Relaxed surfaces of Ti3N8Zr6Au2 (P63/mmc)

Miller indices refer to the conventional cell with roughly a = 3.2 Å, c = 55.6 Å. A slab's termination, or an adsorbate's site, needn't be the most stable one. Unless it was free, the lattice is the bulk crystal's, which may come from another functional.

A (0001) slab (4 Au, 16 N, 6 Ti and 12 Zr atoms), relaxed in r2SCAN:
38
Lattice="3.1502 0 0 -1.5751 2.7281 0 0 0 68.0521" pbc="T T F"
Au 0 1.819 7.547
Zr 1.575 0.909 9.76
N 0 0 11.143
Zr 0 1.819 12.445
N 1.575 0.909 13.755
Ti 0 0 15.04
N 1.575 0.909 16.326
Zr 0 1.819 17.612
N 0 0 18.904
Ti 1.575 0.909 20.19
N 0 0 21.477
Zr 0 1.819 22.772
N 1.575 0.909 24.056
Ti 0 0 25.34
N 1.575 0.909 26.625
Zr 0 1.819 27.941
N 0 0 29.247
Zr 1.575 0.909 30.612
Au 0 1.819 32.873
Au 1.575 0.909 35.179
Zr 0 1.819 37.441
N 0 0 38.805
Zr 1.575 0.909 40.112
N 0 1.819 41.427
Ti 0 0 42.712
N 0 1.819 43.996
Zr 1.575 0.909 45.28
N 0 0 46.575
Ti 0 1.819 47.862
N 0 0 49.148
Zr 1.575 0.909 50.44
N 0 1.819 51.726
Ti 0 0 53.012
N 0 1.819 54.297
Zr 1.575 0.909 55.607
N 0 0 56.909
Zr 0 1.819 58.292
Au 1.575 0.909 60.505

A (0001) slab with F added as an adsorbate (16 Au, 1 F, 64 N, 24 Ti and 48 Zr atoms), relaxed in r2SCAN with the first 76 atoms held:
153
Lattice="6.3004 0 0 -3.1502 5.4563 0 0 0 68.0521" pbc="T T F"
Au 0 1.819 6.297
Au 3.15 1.819 6.297
Au -1.575 4.547 6.297
Au 1.575 4.547 6.297
Zr 1.575 0.909 8.51
Zr 4.725 0.909 8.51
Zr 0 3.638 8.51
Zr 3.15 3.638 8.51
N 0 0 9.893
N 3.15 0 9.893
N -1.575 2.728 9.893
N 1.575 2.728 9.893
Zr 0 1.819 11.195
Zr 3.15 1.819 11.195
Zr -1.575 4.547 11.195
Zr 1.575 4.547 11.195
N 1.575 0.909 12.505
N 4.725 0.909 12.505
N 0 3.638 12.505
N 3.15 3.638 12.505
Ti 0 0 13.79
Ti 3.15 0 13.79
Ti -1.575 2.728 13.79
Ti 1.575 2.728 13.79
N 1.575 0.909 15.076
N 4.725 0.909 15.076
N 0 3.638 15.076
N 3.15 3.638 15.076
Zr 0 1.819 16.362
Zr 3.15 1.819 16.362
Zr -1.575 4.547 16.362
Zr 1.575 4.547 16.362
N 0 0 17.654
N 3.15 0 17.654
N -1.575 2.728 17.654
N 1.575 2.728 17.654
Ti 1.575 0.909 18.94
Ti 4.725 0.909 18.94
Ti 0 3.638 18.94
Ti 3.15 3.638 18.94
N 0 0 20.227
N 3.15 0 20.227
N -1.575 2.728 20.227
N 1.575 2.728 20.227
Zr 0 1.819 21.522
Zr 3.15 1.819 21.522
Zr -1.575 4.547 21.522
Zr 1.575 4.547 21.522
N 1.575 0.909 22.806
N 4.725 0.909 22.806
N 0 3.638 22.806
N 3.15 3.638 22.806
Ti 0 0 24.09
Ti 3.15 0 24.09
Ti -1.575 2.728 24.09
Ti 1.575 2.728 24.09
N 1.575 0.909 25.375
N 4.725 0.909 25.375
N 0 3.638 25.375
N 3.15 3.638 25.375
Zr 0 1.819 26.691
Zr 3.15 1.819 26.691
Zr -1.575 4.547 26.691
Zr 1.575 4.547 26.691
N 0 0 27.997
N 3.15 0 27.997
N -1.575 2.728 27.997
N 1.575 2.728 27.997
Zr 1.575 0.909 29.362
Zr 4.725 0.909 29.362
Zr 0 3.638 29.362
Zr 3.15 3.638 29.362
Au 0 1.819 31.623
Au 3.15 1.819 31.623
Au -1.575 4.547 31.623
Au 1.575 4.547 31.623
Au 1.575 0.909 33.914
Au 4.725 0.909 33.914
Au 0 3.638 33.914
Au 3.15 3.638 33.914
Zr 0 1.819 36.17
Zr 3.15 1.819 36.17
Zr -1.575 4.547 36.17
Zr 1.575 4.547 36.17
N 0 0 37.534
N 3.15 0 37.534
N -1.575 2.728 37.534
N 1.575 2.728 37.534
Zr 1.575 0.909 38.844
Zr 4.725 0.909 38.844
Zr 0 3.638 38.844
Zr 3.15 3.638 38.844
N 0 1.819 40.159
N 3.15 1.819 40.158
N -1.575 4.547 40.158
N 1.575 4.547 40.158
Ti 0 0 41.443
Ti 3.15 0 41.443
Ti -1.575 2.728 41.443
Ti 1.575 2.728 41.443
N 0 1.819 42.727
N 3.15 1.819 42.727
N -1.575 4.547 42.727
N 1.575 4.547 42.727
Zr 1.575 0.909 44.014
Zr 4.725 0.909 44.014
Zr 0 3.637 44.014
Zr 3.15 3.638 44.014
N 0 0 45.308
N 3.15 0 45.308
N -1.575 2.728 45.308
N 1.575 2.728 45.308
Ti 0 1.819 46.594
Ti 3.15 1.819 46.594
Ti -1.575 4.547 46.594
Ti 1.575 4.547 46.594
N 0 0 47.88
N 3.15 0 47.88
N -1.575 2.728 47.88
N 1.575 2.728 47.88
Zr 1.575 0.909 49.178
Zr 4.725 0.909 49.178
Zr 0 3.637 49.178
Zr 3.15 3.638 49.179
N 0 1.819 50.462
N 3.15 1.818 50.462
N -1.575 4.547 50.462
N 1.575 4.547 50.462
Ti 0 0.001 51.743
Ti 3.15 0 51.745
Ti -1.575 2.728 51.743
Ti 1.575 2.728 51.743
N 0 1.819 53.031
N 3.15 1.816 53.031
N -1.573 4.548 53.031
N 1.573 4.548 53.031
Zr 3.15 3.638 54.338
Zr 1.572 0.911 54.352
Zr 4.728 0.911 54.352
Zr 0 3.634 54.352
N 3.15 0 55.643
N 1.578 2.73 55.651
N 4.723 2.73 55.651
N 3.15 5.453 55.651
Zr 3.15 1.824 57.008
Zr -1.58 4.544 57.008
Zr 1.58 4.544 57.008
Zr 0 1.819 57.055
Au 1.589 0.901 59.209
Au 4.711 0.901 59.209
Au 3.15 3.638 59.21
Au 0 3.654 59.209
F 3.15 0 60.815

A (0001) slab with F added as an adsorbate (16 Au, 1 F, 64 N, 24 Ti and 48 Zr atoms), relaxed in r2SCAN with the first 76 atoms held:
153
Lattice="6.3004 0 0 -3.1502 5.4563 0 0 0 68.0521" pbc="T T F"
Au 0 1.819 6.297
Au 3.15 1.819 6.297
Au -1.575 4.547 6.297
Au 1.575 4.547 6.297
Zr 1.575 0.909 8.51
Zr 4.725 0.909 8.51
Zr 0 3.638 8.51
Zr 3.15 3.638 8.51
N 0 0 9.893
N 3.15 0 9.893
N -1.575 2.728 9.893
N 1.575 2.728 9.893
Zr 0 1.819 11.195
Zr 3.15 1.819 11.195
Zr -1.575 4.547 11.195
Zr 1.575 4.547 11.195
N 1.575 0.909 12.505
N 4.725 0.909 12.505
N 0 3.638 12.505
N 3.15 3.638 12.505
Ti 0 0 13.79
Ti 3.15 0 13.79
Ti -1.575 2.728 13.79
Ti 1.575 2.728 13.79
N 1.575 0.909 15.076
N 4.725 0.909 15.076
N 0 3.638 15.076
N 3.15 3.638 15.076
Zr 0 1.819 16.362
Zr 3.15 1.819 16.362
Zr -1.575 4.547 16.362
Zr 1.575 4.547 16.362
N 0 0 17.654
N 3.15 0 17.654
N -1.575 2.728 17.654
N 1.575 2.728 17.654
Ti 1.575 0.909 18.94
Ti 4.725 0.909 18.94
Ti 0 3.638 18.94
Ti 3.15 3.638 18.94
N 0 0 20.227
N 3.15 0 20.227
N -1.575 2.728 20.227
N 1.575 2.728 20.227
Zr 0 1.819 21.522
Zr 3.15 1.819 21.522
Zr -1.575 4.547 21.522
Zr 1.575 4.547 21.522
N 1.575 0.909 22.806
N 4.725 0.909 22.806
N 0 3.638 22.806
N 3.15 3.638 22.806
Ti 0 0 24.09
Ti 3.15 0 24.09
Ti -1.575 2.728 24.09
Ti 1.575 2.728 24.09
N 1.575 0.909 25.375
N 4.725 0.909 25.375
N 0 3.638 25.375
N 3.15 3.638 25.375
Zr 0 1.819 26.691
Zr 3.15 1.819 26.691
Zr -1.575 4.547 26.691
Zr 1.575 4.547 26.691
N 0 0 27.997
N 3.15 0 27.997
N -1.575 2.728 27.997
N 1.575 2.728 27.997
Zr 1.575 0.909 29.362
Zr 4.725 0.909 29.362
Zr 0 3.638 29.362
Zr 3.15 3.638 29.362
Au 0 1.819 31.623
Au 3.15 1.819 31.623
Au -1.575 4.547 31.623
Au 1.575 4.547 31.623
Au 1.575 0.909 33.916
Au 4.725 0.909 33.916
Au 0 3.638 33.916
Au 3.15 3.638 33.916
Zr 0 1.819 36.171
Zr 3.15 1.819 36.171
Zr -1.575 4.547 36.171
Zr 1.575 4.547 36.171
N 0 0 37.535
N 3.15 0 37.535
N -1.575 2.728 37.535
N 1.575 2.728 37.535
Zr 1.575 0.909 38.845
Zr 4.725 0.909 38.845
Zr 0 3.638 38.845
Zr 3.15 3.638 38.845
N 0 1.819 40.159
N 3.15 1.819 40.159
N -1.575 4.547 40.159
N 1.575 4.547 40.159
Ti 0 0 41.443
Ti 3.15 0 41.443
Ti -1.575 2.728 41.443
Ti 1.575 2.728 41.443
N 0 1.819 42.728
N 3.15 1.819 42.728
N -1.575 4.547 42.728
N 1.575 4.547 42.728
Zr 1.575 0.909 44.015
Zr 4.725 0.909 44.015
Zr 0 3.638 44.015
Zr 3.15 3.638 44.015
N 0 0 45.309
N 3.15 0 45.309
N -1.575 2.728 45.309
N 1.575 2.728 45.309
Ti 0 1.819 46.594
Ti 3.15 1.819 46.594
Ti -1.575 4.547 46.594
Ti 1.575 4.547 46.594
N 0 0 47.881
N 3.15 0 47.881
N -1.575 2.728 47.881
N 1.575 2.728 47.881
Zr 1.575 0.909 49.179
Zr 4.725 0.909 49.179
Zr 0 3.637 49.179
Zr 3.15 3.638 49.178
N 0 1.819 50.462
N 3.15 1.819 50.463
N -1.575 4.547 50.463
N 1.575 4.547 50.463
Ti 3.15 0 51.745
Ti 1.576 2.729 51.744
Ti 4.724 2.729 51.744
Ti 3.15 5.455 51.744
N 0 1.819 53.031
N 3.15 1.821 53.032
N -1.577 4.546 53.032
N 1.577 4.546 53.032
Zr 1.577 0.909 54.347
Zr 4.724 0.909 54.347
Zr 0 3.639 54.347
Zr 3.15 3.638 54.362
N 0 0.002 55.65
N -1.573 2.727 55.65
N 1.573 2.727 55.65
N 3.15 0 55.657
Zr 0 1.819 56.983
Zr 3.15 1.808 57.032
Zr -1.566 4.552 57.032
Zr 1.566 4.552 57.032
Au 1.529 0.936 59.211
Au 4.771 0.936 59.211
Au 0 3.585 59.211
Au 3.15 3.638 59.217
F 0 1.819 60.88

A (0001) slab with F added as an adsorbate (16 Au, 1 F, 64 N, 24 Ti and 48 Zr atoms), relaxed in r2SCAN with the first 76 atoms held:
153
Lattice="6.3004 0 0 -3.1502 5.4563 0 0 0 68.0521" pbc="T T F"
Au 0 1.819 6.297
Au 3.15 1.819 6.297
Au -1.575 4.547 6.297
Au 1.575 4.547 6.297
Zr 1.575 0.909 8.51
Zr 4.725 0.909 8.51
Zr 0 3.638 8.51
Zr 3.15 3.638 8.51
N 0 0 9.893
N 3.15 0 9.893
N -1.575 2.728 9.893
N 1.575 2.728 9.893
Zr 0 1.819 11.195
Zr 3.15 1.819 11.195
Zr -1.575 4.547 11.195
Zr 1.575 4.547 11.195
N 1.575 0.909 12.505
N 4.725 0.909 12.505
N 0 3.638 12.505
N 3.15 3.638 12.505
Ti 0 0 13.79
Ti 3.15 0 13.79
Ti -1.575 2.728 13.79
Ti 1.575 2.728 13.79
N 1.575 0.909 15.076
N 4.725 0.909 15.076
N 0 3.638 15.076
N 3.15 3.638 15.076
Zr 0 1.819 16.362
Zr 3.15 1.819 16.362
Zr -1.575 4.547 16.362
Zr 1.575 4.547 16.362
N 0 0 17.654
N 3.15 0 17.654
N -1.575 2.728 17.654
N 1.575 2.728 17.654
Ti 1.575 0.909 18.94
Ti 4.725 0.909 18.94
Ti 0 3.638 18.94
Ti 3.15 3.638 18.94
N 0 0 20.227
N 3.15 0 20.227
N -1.575 2.728 20.227
N 1.575 2.728 20.227
Zr 0 1.819 21.522
Zr 3.15 1.819 21.522
Zr -1.575 4.547 21.522
Zr 1.575 4.547 21.522
N 1.575 0.909 22.806
N 4.725 0.909 22.806
N 0 3.638 22.806
N 3.15 3.638 22.806
Ti 0 0 24.09
Ti 3.15 0 24.09
Ti -1.575 2.728 24.09
Ti 1.575 2.728 24.09
N 1.575 0.909 25.375
N 4.725 0.909 25.375
N 0 3.638 25.375
N 3.15 3.638 25.375
Zr 0 1.819 26.691
Zr 3.15 1.819 26.691
Zr -1.575 4.547 26.691
Zr 1.575 4.547 26.691
N 0 0 27.997
N 3.15 0 27.997
N -1.575 2.728 27.997
N 1.575 2.728 27.997
Zr 1.575 0.909 29.362
Zr 4.725 0.909 29.362
Zr 0 3.638 29.362
Zr 3.15 3.638 29.362
Au 0 1.819 31.623
Au 3.15 1.819 31.623
Au -1.575 4.547 31.623
Au 1.575 4.547 31.623
Au 1.575 0.909 33.91
Au 4.725 0.909 33.91
Au 0 3.638 33.91
Au 3.15 3.638 33.91
Zr 0 1.819 36.163
Zr 3.15 1.819 36.163
Zr -1.575 4.547 36.163
Zr 1.575 4.547 36.163
N 0 0 37.526
N 3.15 0 37.526
N -1.575 2.728 37.526
N 1.575 2.728 37.526
Zr 1.575 0.909 38.836
Zr 4.725 0.909 38.836
Zr 0 3.638 38.836
Zr 3.15 3.638 38.836
N 0 1.819 40.15
N 3.15 1.819 40.15
N -1.575 4.547 40.15
N 1.575 4.547 40.15
Ti 0 0 41.433
Ti 3.15 0 41.433
Ti -1.575 2.728 41.433
Ti 1.575 2.728 41.433
N 0 1.819 42.717
N 3.15 1.819 42.717
N -1.575 4.547 42.717
N 1.575 4.547 42.717
Zr 1.575 0.909 44.003
Zr 4.725 0.909 44.003
Zr 0 3.638 44.003
Zr 3.15 3.638 44.003
N 0 0 45.297
N 3.15 0 45.297
N -1.575 2.728 45.297
N 1.575 2.728 45.297
Ti 0 1.819 46.583
Ti 3.15 1.819 46.583
Ti -1.575 4.547 46.583
Ti 1.575 4.547 46.582
N 0 0 47.869
N 3.15 0 47.869
N -1.575 2.728 47.869
N 1.575 2.728 47.869
Zr 1.575 0.909 49.167
Zr 4.725 0.91 49.166
Zr 0 3.637 49.166
Zr 3.15 3.637 49.166
N 1.575 4.547 50.449
N 0 1.819 50.45
N 3.15 1.819 50.45
N -1.575 4.547 50.45
Ti 0 0 51.733
Ti 3.151 0 51.733
Ti -1.575 2.728 51.729
Ti 1.575 2.729 51.733
N 0 1.819 53.017
N 3.15 1.819 53.017
N -1.575 4.547 53.017
N 1.575 4.547 53.019
Zr 1.575 0.909 54.338
Zr 4.725 0.912 54.338
Zr -0.003 3.636 54.338
Zr 3.153 3.636 54.338
N 0.001 0.001 55.639
N 3.149 0.001 55.639
N -1.575 2.728 55.645
N 1.575 2.727 55.639
Zr 0.007 1.815 57.005
Zr 3.143 1.815 57.005
Zr 1.575 4.547 57.001
Zr -1.575 4.555 57.005
Au 1.575 0.909 59.194
Au 4.725 0.926 59.205
Au -0.014 3.629 59.205
Au 3.165 3.629 59.205
F 1.575 0.909 61.235
